Relaxed structures: Pm-3m ScPd3(100) on P21/c Co2Al9(001)

5 cells of ScPd3(100) on 2 of Co2Al9(001), with [012] along [110]; the film is strained by −0.9% and −2.3% in the plane and +1.9% along its normal. The learned potential PET-MAD placed the film on the substrate, for up to three pairs of terminations. DFT then relaxed up to 6 Å on each side of the interface, with the rest of the substrate held and the rest of the film rigid, and the same atoms of each slab alone.

The strained slab of Pm-3m ScPd3(100) alone (45 Pd and 15 Sc atoms), relaxed in r2SCAN+rVV10:
60
Lattice="6.127 6.2156 0 -6.127 6.2156 0 0 0 23.04" pbc="T T F"
Pd -0.479 1.791 6.523
Pd -2.929 3.034 6.527
Pd 0.747 4.277 6.527
Pd -1.704 5.521 6.523
Pd 4.423 5.52 6.527
Pd -4.155 6.763 6.527
Pd 1.972 6.764 6.523
Pd -0.479 8.007 6.527
Pd -2.93 9.25 6.523
Pd 0.747 10.493 6.523
Pd 1.36 2.413 8.491
Sc -1.091 3.655 8.461
Pd -3.542 4.899 8.491
Sc 2.585 4.899 8.461
Sc -5.993 6.142 8.461
Pd 0.134 6.142 8.491
Sc -2.317 7.385 8.461
Pd 3.81 7.385 8.491
Sc 1.36 8.628 8.461
Pd -1.091 9.871 8.491
Pd -0.478 1.791 10.499
Pd -2.929 3.034 10.5
Pd 0.747 4.277 10.5
Pd -1.704 5.52 10.499
Pd 4.423 5.521 10.5
Pd -4.155 6.764 10.5
Pd 1.973 6.763 10.499
Pd -0.479 8.007 10.5
Pd -2.929 9.25 10.499
Pd 0.747 10.493 10.499
Pd 1.36 2.413 12.5
Sc -1.091 3.655 12.479
Pd -3.541 4.9 12.5
Sc 2.585 4.898 12.479
Sc -5.993 6.141 12.479
Pd 0.135 6.143 12.5
Sc -2.317 7.384 12.479
Pd 3.811 7.386 12.5
Sc 1.359 8.627 12.479
Pd -1.091 9.872 12.5
Pd -0.477 1.79 14.522
Pd -2.928 3.034 14.522
Pd 0.749 4.277 14.522
Pd -1.702 5.519 14.522
Pd 4.425 5.52 14.522
Pd -4.153 6.763 14.522
Pd 1.974 6.762 14.522
Pd -0.477 8.006 14.522
Pd -2.928 9.248 14.522
Pd 0.748 10.492 14.522
Pd 1.362 2.412 16.471
Sc -1.09 3.656 16.498
Pd -3.54 4.898 16.471
Sc 2.586 4.899 16.498
Sc -5.991 6.142 16.498
Pd 0.136 6.141 16.471
Sc -2.315 7.385 16.498
Pd 3.813 7.384 16.471
Sc 1.361 8.629 16.498
Pd -1.089 9.87 16.471

The interface (54 Al, 12 Co, 45 Pd and 15 Sc atoms), relaxed in r2SCAN+rVV10:
126
Lattice="6.127 6.2156 0 -6.127 6.2156 0 0 0 35.84" pbc="T T F"
Al -0.085 0.466 6.575
Al -0.085 6.682 6.575
Al -1.37 3.06 6.654
Al 1.151 4.339 6.749
Al -3.649 7.984 6.682
Al 2.478 7.984 6.682
Al -1.37 9.276 6.654
Al 1.151 10.555 6.749
Al -2.509 5.468 7.13
Al 3.618 5.468 7.13
Co 0.536 2.356 7.969
Co 0.536 8.572 7.969
Al -4.653 6.437 8.744
Al 1.474 6.437 8.744
Al -1.591 7.575 8.708
Al 4.536 7.575 8.708
Al 2.643 3.346 8.907
Al -0.476 4.42 8.925
Al 2.643 9.562 8.907
Al -0.476 10.636 8.925
Co -2.551 5.492 9.554
Co 3.576 5.492 9.554
Al 0.484 2.414 10.504
Al 0.484 8.63 10.504
Al -0.775 6.21 10.917
Al 5.352 6.21 10.917
Al -3.18 7.426 10.91
Al 2.947 7.426 10.91
Al -4.502 4.986 10.964
Al 1.625 4.986 10.964
Al -2.048 3.813 11.258
Al -2.048 10.029 11.258
Co -5.146 6.946 12.299
Co 0.981 6.946 12.299
Al -1.049 1.826 12.928
Al 1.885 2.877 12.912
Al -1.052 8.035 12.923
Al 1.899 9.087 12.912
Al -3.083 5.938 13.113
Al 3.041 5.934 13.107
Al 0.04 4.837 13.207
Al 0.043 11.046 13.195
Co -2.089 3.835 13.698
Co -2.092 10.041 13.685
Al -5.188 6.926 14.716
Al 0.943 6.928 14.724
Al -2.774 8.114 15.013
Al 3.37 8.123 15.026
Al 4.524 5.714 15.238
Al -3.971 4.293 15.267
Al 2.168 4.291 15.276
Al -1.61 5.721 15.265
Al -0.557 9.552 15.539
Al -0.558 3.343 15.563
Co 1.432 2.272 16.375
Co 1.437 8.494 16.372
Al -0.435 1.074 17.273
Al -3.725 6.475 17.334
Al 2.451 6.471 17.294
Al -0.421 7.355 17.342
Co 4.564 5.12 17.449
Co -1.546 5.122 17.476
Al -2.723 2.921 17.593
Al -2.731 9.172 17.563
Al 0.751 4.104 17.719
Al 0.71 10.333 17.678
Pd 1.482 2.11 19.1
Pd 1.475 8.331 19.093
Pd -3.423 4.672 19.229
Pd 2.711 4.696 19.234
Pd -2.165 7.123 19.193
Pd 3.986 7.138 19.187
Pd -0.972 3.381 19.338
Pd 0.272 5.908 19.278
Pd -0.986 9.567 19.312
Pd 0.275 12.112 19.259
Pd 3.283 8.967 21.243
Pd 0.899 3.998 21.258
Sc -1.57 5.255 21.331
Pd 4.554 5.271 21.27
Pd -4.02 6.528 21.254
Sc 2.112 6.511 21.342
Pd -0.33 7.74 21.278
Sc -2.818 8.987 21.318
Sc 0.874 10.221 21.326
Sc -0.339 1.524 21.361
Pd 1.49 2.151 23.291
Pd -0.968 3.391 23.269
Pd -3.415 4.636 23.272
Pd 2.716 4.636 23.282
Pd 0.266 5.873 23.28
Pd -2.187 7.123 23.281
Pd 3.938 7.125 23.287
Pd 1.488 8.366 23.294
Pd -0.964 9.608 23.281
Pd 0.267 12.094 23.283
Sc -0.35 1.527 25.277
Pd 0.876 4.015 25.298
Sc -1.576 5.256 25.277
Pd 4.552 5.258 25.298
Pd -4.026 6.501 25.298
Sc 2.1 6.499 25.277
Pd -0.35 7.744 25.298
Sc -2.801 8.985 25.277
Pd 3.327 8.987 25.298
Sc 0.875 10.228 25.277
Pd 1.49 2.149 27.319
Pd -0.962 3.391 27.319
Pd -3.412 4.635 27.319
Pd 2.715 4.634 27.319
Pd 0.264 5.878 27.319
Pd -2.187 7.12 27.319
Pd 3.94 7.121 27.319
Pd 1.489 8.363 27.319
Pd -0.961 9.608 27.319
Pd 0.264 12.093 27.319
Sc -0.349 1.528 29.296
Pd 0.877 4.013 29.269
Sc -1.574 5.257 29.296
Pd 4.554 5.256 29.269
Pd -4.024 6.499 29.269
Sc 2.102 6.5 29.296
Pd -0.348 7.742 29.269
Sc -2.8 8.987 29.296
Pd 3.328 8.985 29.269
Sc 0.876 10.23 29.296

The interface (54 Al, 12 Co, 45 Pd and 15 Sc atoms), relaxed in r2SCAN+rVV10:
126
Lattice="6.127 6.2156 0 -6.127 6.2156 0 0 0 36" pbc="T T F"
Co 0.541 2.336 6.511
Co 0.541 8.552 6.511
Al -1.216 7.142 6.649
Al 4.911 7.142 6.649
Al -4.22 6.771 6.703
Al 1.907 6.771 6.703
Al 2.31 3.698 6.935
Al -0.872 4.049 6.944
Al 2.31 9.914 6.935
Al -0.873 10.265 6.944
Co -2.526 5.516 7.721
Co 3.601 5.516 7.721
Al 0.497 2.427 8.795
Al 0.497 8.642 8.795
Al -3.129 7.463 9.136
Al 2.998 7.463 9.136
Al -4.465 5.065 9.212
Al 1.662 5.065 9.212
Al -0.796 6.162 9.169
Al 5.331 6.162 9.169
Al -2.103 3.788 9.499
Al -2.103 10.004 9.499
Co -5.141 6.945 10.53
Co 0.986 6.945 10.53
Al -1.112 1.821 11.045
Al -1.112 8.037 11.045
Al 1.908 2.89 11.084
Al 1.908 9.106 11.084
Al -0.02 4.902 11.405
Al -3.037 5.996 11.396
Al 3.09 5.996 11.396
Al -0.02 11.118 11.405
Co -2.125 3.838 11.94
Co -2.125 10.053 11.94
Al -5.223 6.908 13.003
Al 0.901 6.923 12.988
Al -0.374 3.107 13.335
Al -4.093 4.296 13.336
Al 2.019 4.301 13.331
Al -2.788 8.098 13.274
Al 3.355 8.123 13.297
Al -0.383 9.302 13.334
Al -1.656 5.533 13.726
Al 4.485 5.525 13.7
Co 1.376 8.607 14.748
Co 1.376 2.393 14.751
Al -0.709 1.324 15.307
Al 2.337 6.468 15.31
Al -3.803 6.499 15.387
Al -0.693 7.567 15.374
Al -2.631 9.556 15.447
Al -2.688 3.322 15.546
Al 0.426 10.725 15.472
Al 0.445 4.457 15.56
Co -1.701 5.477 16.134
Co 4.42 5.476 16.146
Al 1.348 2.372 17.276
Al 1.34 8.606 17.264
Al -2.302 7.405 17.528
Al 3.84 7.386 17.528
Al -1.121 3.624 17.607
Al -3.599 4.936 17.566
Al 2.55 4.918 17.554
Al -5.992 6.107 17.577
Al 0.14 6.122 17.564
Al -1.128 9.853 17.613
Pd -0.469 1.808 19.292
Pd -1.718 5.514 19.312
Pd 1.931 6.788 19.258
Pd -2.977 9.209 19.299
Pd 0.754 10.462 19.322
Sc 0.764 4.252 19.807
Sc 4.4 5.521 19.802
Sc -4.197 6.774 19.802
Sc -0.475 8.023 19.805
Sc 3.155 9.208 19.798
Pd -3.556 4.888 21.549
Pd 1.343 2.405 21.575
Pd -1.107 3.652 21.557
Pd 2.569 4.9 21.577
Pd -6.011 6.127 21.578
Pd 0.12 6.137 21.55
Pd -2.335 7.373 21.561
Pd 3.8 7.379 21.561
Pd 1.344 8.62 21.584
Pd -1.118 9.862 21.56
Pd -0.497 1.784 23.573
Pd -1.719 5.512 23.568
Pd 1.959 6.756 23.575
Pd -2.944 9.243 23.573
Pd 0.73 10.485 23.572
Sc -2.943 3.031 23.666
Sc 0.728 4.271 23.665
Sc 4.409 5.512 23.67
Sc -4.168 6.753 23.664
Sc -0.497 7.996 23.665
Pd 1.344 2.405 25.588
Pd -1.107 3.648 25.588
Pd -3.558 4.891 25.588
Pd 2.569 4.891 25.588
Pd -6.008 6.135 25.588
Pd 0.118 6.134 25.588
Pd -2.332 7.378 25.588
Pd 3.794 7.377 25.588
Pd 1.344 8.621 25.588
Pd -1.107 9.864 25.588
Pd -0.494 1.786 27.582
Pd -1.72 5.515 27.582
Pd 1.956 6.758 27.582
Pd -2.945 9.244 27.582
Pd 0.731 10.488 27.582
Sc -2.946 3.027 27.652
Sc 0.731 4.27 27.652
Sc 4.407 5.513 27.652
Sc -4.171 6.756 27.652
Sc -0.495 8 27.652
Pd 1.345 2.406 29.554
Pd -1.106 3.65 29.553
Pd -3.557 4.892 29.554
Pd 2.57 4.893 29.553
Pd -6.008 6.136 29.553
Pd 0.119 6.135 29.554
Pd -2.332 7.379 29.553
Pd 3.795 7.379 29.554
Pd 1.345 8.623 29.553
Pd -1.106 9.865 29.554

The strained slab of Pm-3m ScPd3(100) alone (45 Pd and 15 Sc atoms), relaxed in r2SCAN+rVV10:
60
Lattice="6.127 6.2156 0 -6.127 6.2156 0 0 0 23.04" pbc="T T F"
Pd -0.483 1.789 6.528
Pd -1.708 5.518 6.528
Pd 1.968 6.762 6.528
Pd -2.933 9.248 6.528
Pd 0.743 10.491 6.528
Sc -2.933 3.032 6.627
Sc 0.743 4.275 6.627
Sc 4.419 5.518 6.627
Sc -4.159 6.761 6.627
Sc -0.483 8.005 6.627
Pd 1.356 2.411 8.501
Pd -1.095 3.654 8.502
Pd -3.546 4.897 8.501
Pd 2.581 4.897 8.502
Pd -5.997 6.14 8.502
Pd 0.13 6.14 8.501
Pd -2.321 7.383 8.502
Pd 3.806 7.383 8.501
Pd 1.356 8.626 8.502
Pd -1.095 9.869 8.501
Pd -0.483 1.789 10.523
Pd -1.708 5.518 10.523
Pd 1.968 6.762 10.523
Pd -2.933 9.248 10.523
Pd 0.743 10.491 10.523
Sc -2.933 3.032 10.572
Sc 0.743 4.275 10.572
Sc 4.419 5.518 10.572
Sc -4.159 6.762 10.572
Sc -0.482 8.005 10.572
Pd 1.355 2.41 12.532
Pd -1.095 3.654 12.531
Pd -3.546 4.897 12.532
Pd 2.581 4.897 12.531
Pd -5.997 6.14 12.531
Pd 0.13 6.14 12.532
Pd -2.321 7.383 12.531
Pd 3.806 7.383 12.532
Pd 1.356 8.626 12.531
Pd -1.095 9.869 12.532
Pd -0.483 1.791 14.526
Pd -1.708 5.521 14.526
Pd 1.968 6.764 14.526
Pd -2.933 9.25 14.526
Pd 0.743 10.493 14.526
Sc -2.934 3.033 14.596
Sc 0.743 4.276 14.596
Sc 4.419 5.519 14.596
Sc -4.159 6.762 14.596
Sc -0.483 8.005 14.596
Pd 1.356 2.412 16.498
Pd -1.094 3.656 16.496
Pd -3.545 4.898 16.498
Pd 2.582 4.899 16.496
Pd -5.996 6.142 16.496
Pd 0.131 6.141 16.498
Pd -2.32 7.385 16.496
Pd 3.807 7.384 16.498
Pd 1.357 8.628 16.496
Pd -1.094 9.87 16.498
